Relaxed structures: GaAs0.625Sb0.375/Al0.75Ga0.25As0.6875Sb0.3125 on GaAs(001)

Each layer is strained to the substrate's lattice, and an alloy is one quasirandom cell.

A superlattice of the two layers (Al19As35Ga29Sb13), relaxed in r2SCAN:
96
Lattice="7.9917 0 0 0 7.9917 0 0 0 35.8182" pbc="T T T"
Ga 4.024 0.011 0.786
Ga 7.967 0.022 0.774
Ga 4.002 3.987 0.789
Ga 7.987 3.971 0.774
As 1.99 0.021 2.174
As 6.006 0.02 2.223
As 1.988 3.977 2.219
As 6.005 3.976 2.233
Ga 1.932 6.019 3.596
Ga 6.062 6.009 3.617
Ga 1.997 1.972 3.67
Ga 5.997 1.981 3.691
As 3.992 1.944 5.123
As 0.005 1.965 5.115
As 0.006 6.041 5.101
Sb 3.992 6.024 5.174
Ga 0.003 4.006 6.455
Ga 0.002 0.01 6.635
Ga 3.994 3.865 6.584
Ga 3.995 0.108 6.759
Sb 1.958 3.969 8.143
Sb 6.035 3.969 8.143
As 1.961 0.055 8.153
As 6.031 0.055 8.153
Ga 2.001 6.099 9.615
Ga 5.991 6.101 9.621
Ga 1.891 1.922 9.739
Ga 6.102 1.92 9.744
As 0.004 1.957 11.277
Sb 3.992 1.967 11.274
Sb 0.005 6.018 11.254
Sb 3.992 6.03 11.27
Ga 0.013 0.088 12.83
Ga 0.001 3.891 12.776
Ga 3.984 0.003 12.949
Ga 3.993 3.995 12.89
As 1.958 0.033 14.331
As 6.034 0.033 14.277
As 1.959 3.961 14.285
As 6.03 3.96 14.272
Ga 6.101 6.006 15.644
Ga 1.884 5.983 15.693
Ga 1.991 2.006 15.805
Ga 5.999 1.98 15.758
As 4.02 1.978 17.219
As 7.965 1.988 17.227
Sb 4.016 5.989 17.178
As 7.962 6.008 17.222
Al 7.895 3.994 18.628
Al 7.973 0.008 18.693
Al 4.114 3.891 18.714
Ga 4.005 0.065 18.756
As 1.977 0.023 20.15
As 6.006 0.018 20.195
Sb 1.988 3.977 20.196
As 6.024 3.975 20.222
Al 5.99 6.004 21.634
Al 1.988 1.879 21.734
Al 6.002 1.985 21.682
Al 1.999 6.115 21.679
As 3.997 1.962 23.147
As 7.985 1.956 23.14
As 3.994 6.03 23.092
As 7.989 6.033 23.087
Al 0.087 4.009 24.48
Ga 3.922 4.025 24.522
Ga 4.008 7.96 24.618
Al 7.987 7.974 24.593
As 1.975 4.027 26.03
As 6.015 7.949 26.037
As 1.981 7.966 26.044
Sb 6.009 4.016 26.07
Al 1.996 2.002 27.435
Al 5.986 1.854 27.526
Al 1.902 5.998 27.538
Ga 6.064 6.102 27.633
Sb 0.014 1.964 29.137
As 0.011 6.047 29.132
Sb 3.976 1.958 29.152
Sb 3.975 6.023 29.15
Al 7.895 4.106 30.623
Al 4.124 3.995 30.75
Al 0.019 7.902 30.762
Ga 3.962 7.981 30.851
Sb 1.98 4.016 32.212
As 6.042 4.018 32.235
As 6.01 7.971 32.226
As 1.967 7.963 32.281
Al 6.01 1.993 33.655
Al 5.997 6 33.704
Al 1.989 1.916 33.757
Al 1.998 6.067 33.813
As 4.024 1.992 35.136
As 7.968 1.988 35.14
As 4.025 6.001 35.183
As 7.966 6.002 35.188
